Relaxed crystal structures

Li5(O2)F3 (P-6m2), relaxed in r2SCAN:
{"group": "P-6m2", "cell": {"a": 2.96, "c": 10.758}, "sites": [["Li", "1c", "1/3", "2/3", 0], ["Li", "2i", "2/3", "1/3", 0.1775], ["Li", "2g", 0, 0, 0.3887], ["O", "2g", 0, 0, 0.071], ["F", "2h", "1/3", "2/3", 0.2843], ["F", "1f", "2/3", "1/3", 0.5]]}

Li5(O2)F3 (R3m), relaxed in r2SCAN:
{"group": "R3m", "cell": {"a": 2.959, "c": 32.233}, "sites": [["Li", "3a", 0, 0, 0.6667], ["Li", "3a", 0, 0, 0.3923], ["Li", "3a", 0, 0, 0.4669], ["Li", "3a", 0, 0, 0.8701], ["Li", "3a", 0, 0, 0.2741], ["O", "3a", 0, 0, 0.0238], ["O", "3a", 0, 0, 0.9764], ["F", "3a", 0, 0, 0.7632], ["F", "3a", 0, 0, 0.1684], ["F", "3a", 0, 0, 0.5719]]}

Li5(O2)F3 (P-1), relaxed in r2SCAN:
{"group": "P-1", "cell": {"a": 3.869, "b": 4.767, "c": 5.19, "alpha": 84.86, "beta": 62.77, "gamma": 76.4}, "sites": [["O", "2i", 0.1289, 0.1134, 0.9403], ["F", "2i", 0.6036, 0.5618, 0.6997], ["F", "1b", 0, 0, 0.5], ["Li", "2i", 0.6599, 0.2107, 0.8909], ["Li", "2i", 0.0826, 0.6375, 0.6913], ["Li", "1f", 0.5, 0, 0.5]]}

Li4(O2)F3 (R-3m), relaxed in r2SCAN:
{"group": "R-3m", "cell": {"a": 2.858, "c": 31.596}, "sites": [["Li", "6c", 0, 0, 0.1094], ["Li", "6c", 0, 0, 0.3696], ["O", "6c", 0, 0, 0.4792], ["F", "3a", 0, 0, 0], ["F", "6c", 0, 0, 0.2607]]}

Li4(O2)F3 (R-3m), relaxed in PBEsol:
{"group": "R-3m", "cell": {"a": 2.864, "c": 31.688}, "sites": [["Li", "6c", 0, 0, 0.1096], ["Li", "6c", 0, 0, 0.3697], ["O", "6c", 0, 0, 0.4794], ["F", "3a", 0, 0, 0], ["F", "6c", 0, 0, 0.2606]]}

Li4(O2)F3 (P-6m2), relaxed in r2SCAN:
{"group": "P-6m2", "cell": {"a": 2.843, "c": 10.641}, "sites": [["Li", "2i", "2/3", "1/3", 0.1702], ["Li", "2g", 0, 0, 0.3874], ["O", "2g", 0, 0, 0.0616], ["F", "2h", "1/3", "2/3", 0.2798], ["F", "1f", "2/3", "1/3", 0.5]]}

Li4(O2)F3 (C2/m), relaxed in r2SCAN:
{"group": "C2/m", "cell": {"a": 10.24, "b": 2.781, "c": 5.678, "beta": 97.09}, "sites": [["O", "4i", 0.0649, 0, 0.0313], ["Li", "4i", 0.1361, 0, 0.3818], ["Li", "4i", 0.6307, 0, 0.7933], ["F", "4i", 0.7632, 0, 0.3034], ["F", "2d", 0, 0.5, 0.5]]}
